Relaxed structures from a DFT study of Co(CH2CHCH2)(CO)2 adsorbed on Co/Si-terminated CoSi(100) precovered with 3.8 CO per nm²

They can include metastable forms and reference structures, such as a clean host or a free molecule. Learned potentials proposed many of the starting structures, and made any amorphous part.

A slab (C11Co65H5O8Si64), relaxed in rev-vdW-DF2 with the first 64 atoms held:
153
Lattice="12.4992 0 0 0 12.4992 0 0 0 25" pbc="T T F"
Co 0 2.219 6
Co 6.25 2.219 6
Co 3.125 5.344 6
Co 9.374 5.344 6
Co 0 8.469 6
Co 6.25 8.469 6
Co 3.125 11.594 6
Co 9.374 11.594 6
Si 0.983 0 6.055
Si 7.232 0 6.055
Si 4.107 3.125 6.055
Si 10.357 3.125 6.055
Si 0.983 6.25 6.055
Si 7.232 6.25 6.055
Si 4.107 9.374 6.055
Si 10.357 9.374 6.055
Si 4.687 0.58 6.874
Si 10.937 0.58 6.874
Co 2.468 1.562 6.929
Co 8.718 1.562 6.929
Si 1.562 3.704 6.874
Si 7.812 3.704 6.874
Co 5.593 4.687 6.929
Co 11.842 4.687 6.929
Si 4.687 6.829 6.874
Si 10.937 6.829 6.874
Co 2.468 7.812 6.929
Co 8.718 7.812 6.929
Si 1.562 9.954 6.874
Si 7.812 9.954 6.874
Co 5.593 10.937 6.929
Co 11.842 10.937 6.929
Co 4.687 2.468 8.21
Co 10.937 2.468 8.21
Co 1.562 5.593 8.21
Co 7.812 5.593 8.21
Co 4.687 8.718 8.21
Co 10.937 8.718 8.21
Co 1.562 11.842 8.21
Co 7.812 11.842 8.21
Si 0.58 1.562 8.264
Si 6.829 1.562 8.264
Si 3.704 4.687 8.264
Si 9.954 4.687 8.264
Si 0.58 7.812 8.264
Si 6.829 7.812 8.264
Si 3.704 10.937 8.264
Si 9.954 10.937 8.264
Co 5.344 0 9.139
Co 11.594 0 9.139
Si 3.125 0.983 9.084
Si 9.374 0.983 9.084
Co 2.219 3.125 9.139
Co 8.469 3.125 9.139
Si 0 4.107 9.084
Si 6.25 4.107 9.084
Co 5.344 6.25 9.139
Co 11.594 6.25 9.139
Si 3.125 7.232 9.084
Si 9.374 7.232 9.084
Co 2.219 9.374 9.139
Co 8.469 9.374 9.139
Si 0 10.357 9.084
Si 6.25 10.357 9.084
Co 0.007 2.221 10.445
Co 6.26 2.228 10.424
Co 3.124 5.339 10.417
Co 9.383 5.35 10.414
Co 0.014 8.47 10.411
Co 6.264 8.477 10.415
Co 3.152 11.591 10.408
Co 9.397 11.617 10.423
Si 7.245 0.019 10.501
Si 4.101 3.127 10.495
Si 10.352 3.114 10.532
Si 0.983 6.238 10.492
Si 7.232 6.262 10.479
Si 4.121 9.377 10.486
Si 10.361 9.392 10.479
Si 0.988 12.496 10.466
Si 4.709 0.564 11.294
Co 2.485 1.53 11.309
Si 1.563 3.662 11.344
Si 7.819 3.701 11.287
Co 5.56 4.697 11.337
Si 4.691 6.813 11.289
Si 10.939 6.83 11.278
Co 2.468 7.805 11.335
Co 8.704 7.831 11.329
Si 1.595 9.93 11.273
Si 7.833 9.953 11.288
Co 5.6 10.944 11.34
Co 11.856 10.929 11.33
Si 10.938 0.54 11.378
Co 8.702 1.562 11.402
Co 11.822 4.693 11.374
Co 4.72 2.431 12.611
Co 1.594 5.559 12.609
Co 7.838 5.597 12.576
Co 4.735 8.683 12.594
Co 10.979 8.714 12.573
Co 1.64 11.794 12.554
Co 7.873 11.808 12.595
Co 10.916 2.391 12.654
Si 0.599 1.451 12.783
Si 0.603 7.759 12.83
Si 6.855 1.489 12.886
Si 3.693 4.577 12.927
Si 9.956 4.647 12.879
Si 6.842 7.747 12.86
Si 3.745 10.854 12.864
Si 9.986 10.921 12.872
Si 3.224 0.847 13.434
Si 6.284 4.031 13.399
Si 3.196 7.109 13.428
Si 9.432 7.156 13.41
Si 0.127 10.21 13.391
Si 6.34 10.252 13.422
Co 8.404 3.092 13.54
Si 0.005 4.164 13.535
Co 11.574 6.23 13.541
Co 2.259 2.896 13.571
Co 5.346 6.122 13.559
Co 2.266 9.223 13.552
Co 8.486 9.247 13.569
Co 5.386 12.346 13.571
Co 11.734 12.262 13.591
Si 9.408 0.966 13.722
Co 0.122 2.449 14.841
C 5.494 -0.001 15.315
C 8.288 3.261 15.279
C 5.474 6.269 15.304
C 11.764 6.534 15.259
C 8.531 9.3 15.318
C 2.371 9.417 15.29
C 1.862 2.878 15.432
C 10.834 12.02 15.479
C 12.15 0.022 15.59
C 9.603 0.384 15.55
H 10.691 10.951 15.667
H 0.475 11.856 15.859
H 8.72 12.326 15.896
H 12.289 1.033 16.046
C 11.67 3.246 16.089
H 9.744 1.253 16.209
O 2.449 3.086 16.432
O 8.152 3.398 16.419
O 5.575 6.396 16.447
O 11.913 6.811 16.369
O 2.444 9.579 16.432
O 5.594 0.117 16.46
O 8.545 9.34 16.474
O 11.104 3.835 16.906

A slab (C11Co65H5O8Si64), relaxed in rev-vdW-DF2 with the first 64 atoms held:
153
Lattice="12.4992 0 0 0 12.4992 0 0 0 25" pbc="T T F"
Co 0 2.219 6
Co 6.25 2.219 6
Co 3.125 5.344 6
Co 9.374 5.344 6
Co 0 8.469 6
Co 6.25 8.469 6
Co 3.125 11.594 6
Co 9.374 11.594 6
Si 0.983 0 6.055
Si 7.232 0 6.055
Si 4.107 3.125 6.055
Si 10.357 3.125 6.055
Si 0.983 6.25 6.055
Si 7.232 6.25 6.055
Si 4.107 9.374 6.055
Si 10.357 9.374 6.055
Si 4.687 0.58 6.874
Si 10.937 0.58 6.874
Co 2.468 1.562 6.929
Co 8.718 1.562 6.929
Si 1.562 3.704 6.874
Si 7.812 3.704 6.874
Co 5.593 4.687 6.929
Co 11.842 4.687 6.929
Si 4.687 6.829 6.874
Si 10.937 6.829 6.874
Co 2.468 7.812 6.929
Co 8.718 7.812 6.929
Si 1.562 9.954 6.874
Si 7.812 9.954 6.874
Co 5.593 10.937 6.929
Co 11.842 10.937 6.929
Co 4.687 2.468 8.21
Co 10.937 2.468 8.21
Co 1.562 5.593 8.21
Co 7.812 5.593 8.21
Co 4.687 8.718 8.21
Co 10.937 8.718 8.21
Co 1.562 11.842 8.21
Co 7.812 11.842 8.21
Si 0.58 1.562 8.264
Si 6.829 1.562 8.264
Si 3.704 4.687 8.264
Si 9.954 4.687 8.264
Si 0.58 7.812 8.264
Si 6.829 7.812 8.264
Si 3.704 10.937 8.264
Si 9.954 10.937 8.264
Co 5.344 0 9.139
Co 11.594 0 9.139
Si 3.125 0.983 9.084
Si 9.374 0.983 9.084
Co 2.219 3.125 9.139
Co 8.469 3.125 9.139
Si 0 4.107 9.084
Si 6.25 4.107 9.084
Co 5.344 6.25 9.139
Co 11.594 6.25 9.139
Si 3.125 7.232 9.084
Si 9.374 7.232 9.084
Co 2.219 9.374 9.139
Co 8.469 9.374 9.139
Si 0 10.357 9.084
Si 6.25 10.357 9.084
Co 0.013 2.223 10.414
Co 6.26 2.219 10.416
Co 3.147 5.336 10.402
Co 9.391 5.356 10.427
Co 0.015 8.466 10.443
Co 6.259 8.476 10.428
Co 3.127 11.592 10.42
Co 9.384 11.599 10.423
Si 7.232 0.006 10.492
Si 4.114 3.123 10.488
Si 10.365 3.139 10.482
Si 0.993 6.234 10.468
Si 7.239 6.264 10.489
Si 4.103 9.378 10.495
Si 10.364 9.389 10.51
Si 0.981 12.494 10.496
Si 4.692 0.561 11.293
Si 10.941 0.589 11.286
Co 2.459 1.559 11.341
Co 8.705 1.578 11.337
Si 1.58 3.681 11.279
Si 7.82 3.695 11.286
Co 5.591 4.686 11.336
Si 4.702 6.808 11.294
Si 10.954 6.817 11.314
Co 2.49 7.775 11.306
Si 1.568 9.921 11.334
Si 7.825 9.945 11.298
Co 5.568 10.941 11.348
Co 11.848 4.697 11.357
Co 8.717 7.821 11.366
Co 11.83 10.959 11.367
Co 4.73 2.432 12.598
Co 10.979 2.479 12.588
Co 1.625 5.536 12.566
Co 7.852 5.567 12.593
Co 4.717 8.68 12.611
Co 10.947 8.673 12.629
Co 1.593 11.814 12.613
Co 7.842 11.82 12.602
Si 0.619 7.689 12.75
Si 9.961 4.651 12.809
Si 0.59 1.536 12.86
Si 6.843 1.49 12.871
Si 3.734 4.611 12.863
Si 6.838 7.733 12.857
Si 3.696 10.835 12.924
Si 9.957 10.879 12.893
Si 3.187 0.868 13.425
Si 9.432 0.909 13.418
Si 6.326 3.998 13.422
Si 3.218 7.096 13.438
Si 6.295 10.261 13.418
Si 0.087 4.044 13.47
Si 9.447 7.139 13.479
Co 2.252 9.165 13.546
Si 0.012 10.401 13.53
Co 11.572 12.473 13.548
Co 2.25 2.994 13.556
Co 8.481 3.006 13.565
Co 5.382 6.092 13.563
Co 11.602 6.167 13.616
Co 8.435 9.239 13.581
Co 5.346 12.364 13.566
Co 0.106 8.569 14.816
C 11.751 0.245 15.272
C 2.42 3.121 15.288
C 8.547 3.123 15.31
C 11.868 4.938 15.319
C 5.474 6.255 15.309
C 8.282 9.234 15.33
C 5.444 12.497 15.314
C 1.839 9.233 15.371
H 10.962 4.383 15.584
H 0.264 4.437 15.725
C 11.845 6.35 15.749
H 1.482 6.568 15.933
C 11.589 9.385 15.995
H 10.9 6.678 16.193
C 0.524 7.055 16.166
O 11.894 0.495 16.39
O 2.536 3.241 16.434
O 2.345 9.573 16.378
O 5.522 0.112 16.459
O 8.589 3.218 16.462
O 5.544 6.377 16.455
O 8.104 9.208 16.471
O 10.988 9.958 16.798
H 0.508 7.526 17.152

A slab (C11Co65H5O8Si64), relaxed in rev-vdW-DF2 with the first 64 atoms held:
153
Lattice="12.4992 0 0 0 12.4992 0 0 0 25" pbc="T T F"
Co 0 2.219 6
Co 6.25 2.219 6
Co 3.125 5.344 6
Co 9.374 5.344 6
Co 0 8.469 6
Co 6.25 8.469 6
Co 3.125 11.594 6
Co 9.374 11.594 6
Si 0.983 0 6.055
Si 7.232 0 6.055
Si 4.107 3.125 6.055
Si 10.357 3.125 6.055
Si 0.983 6.25 6.055
Si 7.232 6.25 6.055
Si 4.107 9.374 6.055
Si 10.357 9.374 6.055
Si 4.687 0.58 6.874
Si 10.937 0.58 6.874
Co 2.468 1.562 6.929
Co 8.718 1.562 6.929
Si 1.562 3.704 6.874
Si 7.812 3.704 6.874
Co 5.593 4.687 6.929
Co 11.842 4.687 6.929
Si 4.687 6.829 6.874
Si 10.937 6.829 6.874
Co 2.468 7.812 6.929
Co 8.718 7.812 6.929
Si 1.562 9.954 6.874
Si 7.812 9.954 6.874
Co 5.593 10.937 6.929
Co 11.842 10.937 6.929
Co 4.687 2.468 8.21
Co 10.937 2.468 8.21
Co 1.562 5.593 8.21
Co 7.812 5.593 8.21
Co 4.687 8.718 8.21
Co 10.937 8.718 8.21
Co 1.562 11.842 8.21
Co 7.812 11.842 8.21
Si 0.58 1.562 8.264
Si 6.829 1.562 8.264
Si 3.704 4.687 8.264
Si 9.954 4.687 8.264
Si 0.58 7.812 8.264
Si 6.829 7.812 8.264
Si 3.704 10.937 8.264
Si 9.954 10.937 8.264
Co 5.344 0 9.139
Co 11.594 0 9.139
Si 3.125 0.983 9.084
Si 9.374 0.983 9.084
Co 2.219 3.125 9.139
Co 8.469 3.125 9.139
Si 0 4.107 9.084
Si 6.25 4.107 9.084
Co 5.344 6.25 9.139
Co 11.594 6.25 9.139
Si 3.125 7.232 9.084
Si 9.374 7.232 9.084
Co 2.219 9.374 9.139
Co 8.469 9.374 9.139
Si 0 10.357 9.084
Si 6.25 10.357 9.084
Co 0.008 2.225 10.423
Co 6.253 2.217 10.42
Co 3.139 5.338 10.413
Co 9.386 5.344 10.419
Co 0.015 8.482 10.425
Co 6.277 8.464 10.403
Co 3.139 11.596 10.436
Co 9.382 11.6 10.428
Si 0.985 0.014 10.506
Si 7.228 0.005 10.5
Si 4.109 3.115 10.499
Si 10.356 3.13 10.494
Si 7.241 6.249 10.49
Si 0.988 6.264 10.479
Si 4.121 9.364 10.463
Si 10.363 9.386 10.494
Si 4.696 0.55 11.33
Si 10.947 0.569 11.298
Si 1.567 3.712 11.283
Si 7.817 3.685 11.297
Co 5.587 4.684 11.343
Co 11.831 4.703 11.34
Si 4.708 6.809 11.271
Si 10.949 6.822 11.29
Co 2.471 7.825 11.318
Co 8.719 7.813 11.341
Si 1.573 9.941 11.306
Si 7.829 9.937 11.294
Co 5.606 10.909 11.32
Co 2.456 1.579 11.369
Co 8.692 1.566 11.355
Co 11.832 10.941 11.37
Co 4.721 2.427 12.623
Co 10.967 2.444 12.603
Co 1.603 5.612 12.584
Co 7.854 5.558 12.604
Co 4.752 8.661 12.559
Co 10.99 8.689 12.603
Co 1.566 11.791 12.61
Co 7.838 11.806 12.621
Si 3.725 10.831 12.746
Si 3.719 4.651 12.835
Si 0.611 7.782 12.846
Si 0.585 1.507 12.889
Si 6.816 1.451 12.948
Si 9.97 4.616 12.879
Si 6.856 7.733 12.868
Si 9.967 10.858 12.868
Si 9.425 0.887 13.426
Si 0.061 4.029 13.418
Si 6.309 3.998 13.43
Si 9.456 7.124 13.426
Si 3.192 7.163 13.405
Si 6.34 10.219 13.432
Si 3.132 1.011 13.524
Co 2.208 3.104 13.54
Si 0.089 10.268 13.493
Co 8.469 2.99 13.571
Co 5.353 6.125 13.565
Co 11.618 6.131 13.567
Co 8.505 9.222 13.567
Co 2.261 9.292 13.611
Co 5.339 12.276 13.588
Co 11.571 12.367 13.581
Co 3.163 11.704 14.877
C 2.428 3.504 15.234
C 8.573 3.129 15.317
C 5.476 6.263 15.304
C 11.722 6.271 15.309
C 8.61 9.388 15.311
C 11.497 12.362 15.334
C 2.41 8.326 15.404
C 5.016 12.192 15.411
H 2.927 7.375 15.643
H 4.312 9.335 15.645
C 3.23 9.482 15.736
H 1.401 8.286 15.829
C 2.302 0.286 15.935
O 2.607 3.865 16.317
O 8.653 3.247 16.463
O 5.557 6.392 16.451
O 11.8 6.39 16.457
O 8.69 9.514 16.456
O 5.503 12.34 16.473
O 11.401 12.334 16.485
C 2.79 10.544 16.567
O 1.743 0.953 16.696
H 1.745 10.521 16.892
H 3.491 10.931 17.31

A slab (C11Co65H5O8Si64), relaxed in rev-vdW-DF2 with the first 64 atoms held:
153
Lattice="12.4992 0 0 0 12.4992 0 0 0 25" pbc="T T F"
Co 0 2.219 6
Co 6.25 2.219 6
Co 3.125 5.344 6
Co 9.374 5.344 6
Co 0 8.469 6
Co 6.25 8.469 6
Co 3.125 11.594 6
Co 9.374 11.594 6
Si 0.983 0 6.055
Si 7.232 0 6.055
Si 4.107 3.125 6.055
Si 10.357 3.125 6.055
Si 0.983 6.25 6.055
Si 7.232 6.25 6.055
Si 4.107 9.374 6.055
Si 10.357 9.374 6.055
Si 4.687 0.58 6.874
Si 10.937 0.58 6.874
Co 2.468 1.562 6.929
Co 8.718 1.562 6.929
Si 1.562 3.704 6.874
Si 7.812 3.704 6.874
Co 5.593 4.687 6.929
Co 11.842 4.687 6.929
Si 4.687 6.829 6.874
Si 10.937 6.829 6.874
Co 2.468 7.812 6.929
Co 8.718 7.812 6.929
Si 1.562 9.954 6.874
Si 7.812 9.954 6.874
Co 5.593 10.937 6.929
Co 11.842 10.937 6.929
Co 4.687 2.468 8.21
Co 10.937 2.468 8.21
Co 1.562 5.593 8.21
Co 7.812 5.593 8.21
Co 4.687 8.718 8.21
Co 10.937 8.718 8.21
Co 1.562 11.842 8.21
Co 7.812 11.842 8.21
Si 0.58 1.562 8.264
Si 6.829 1.562 8.264
Si 3.704 4.687 8.264
Si 9.954 4.687 8.264
Si 0.58 7.812 8.264
Si 6.829 7.812 8.264
Si 3.704 10.937 8.264
Si 9.954 10.937 8.264
Co 5.344 0 9.139
Co 11.594 0 9.139
Si 3.125 0.983 9.084
Si 9.374 0.983 9.084
Co 2.219 3.125 9.139
Co 8.469 3.125 9.139
Si 0 4.107 9.084
Si 6.25 4.107 9.084
Co 5.344 6.25 9.139
Co 11.594 6.25 9.139
Si 3.125 7.232 9.084
Si 9.374 7.232 9.084
Co 2.219 9.374 9.139
Co 8.469 9.374 9.139
Si 0 10.357 9.084
Si 6.25 10.357 9.084
Co 0.008 2.224 10.423
Co 6.253 2.216 10.42
Co 3.139 5.338 10.413
Co 9.386 5.344 10.419
Co 0.015 8.481 10.425
Co 6.277 8.464 10.403
Co 3.139 11.596 10.436
Co 9.382 11.6 10.428
Si 0.985 0.014 10.507
Si 7.228 0.005 10.5
Si 4.108 3.115 10.499
Si 10.356 3.13 10.494
Si 7.241 6.248 10.49
Si 0.989 6.264 10.479
Si 4.121 9.364 10.463
Si 10.363 9.386 10.494
Si 4.696 0.55 11.33
Si 10.947 0.569 11.298
Si 1.567 3.712 11.284
Si 7.817 3.685 11.297
Co 5.587 4.683 11.343
Co 11.831 4.703 11.34
Si 4.708 6.808 11.271
Si 10.949 6.822 11.289
Co 2.472 7.825 11.318
Co 8.719 7.813 11.341
Si 1.573 9.94 11.306
Si 7.829 9.937 11.295
Co 5.606 10.909 11.32
Co 2.456 1.579 11.37
Co 8.691 1.566 11.355
Co 11.832 10.941 11.37
Co 4.721 2.426 12.624
Co 10.967 2.443 12.603
Co 1.603 5.612 12.584
Co 7.854 5.557 12.604
Co 4.752 8.66 12.557
Co 10.99 8.689 12.602
Co 1.566 11.789 12.611
Co 7.838 11.806 12.621
Si 3.725 10.831 12.745
Si 3.719 4.651 12.836
Si 0.61 7.782 12.842
Si 6.815 1.45 12.949
Si 0.585 1.506 12.89
Si 9.97 4.616 12.879
Si 6.856 7.732 12.867
Si 9.966 10.858 12.868
Si 9.425 0.887 13.426
Si 0.061 4.029 13.418
Si 6.309 3.997 13.43
Si 9.456 7.124 13.426
Si 3.192 7.163 13.408
Si 6.34 10.218 13.432
Si 3.132 1.009 13.525
Co 2.208 3.102 13.541
Si 0.089 10.267 13.494
Co 8.469 2.99 13.571
Co 5.354 6.124 13.564
Co 11.618 6.131 13.567
Co 8.505 9.221 13.567
Co 2.262 9.293 13.607
Co 5.338 12.275 13.589
Co 11.57 12.367 13.582
Co 3.161 11.699 14.876
C 2.427 3.499 15.236
C 8.573 3.129 15.317
C 5.481 6.264 15.303
C 11.723 6.272 15.308
C 8.608 9.387 15.311
C 11.494 12.362 15.334
C 2.429 8.312 15.391
C 5.012 12.185 15.413
H 2.957 7.367 15.635
H 4.319 9.337 15.635
C 3.236 9.476 15.726
H 1.421 8.257 15.817
C 2.298 0.277 15.935
O 2.605 3.858 16.32
O 5.565 6.393 16.449
O 8.653 3.247 16.463
O 11.802 6.393 16.456
O 8.686 9.513 16.456
O 5.499 12.33 16.475
O 11.395 12.333 16.485
C 2.787 10.531 16.562
O 1.739 0.944 16.698
H 1.741 10.501 16.882
H 3.483 10.918 17.308
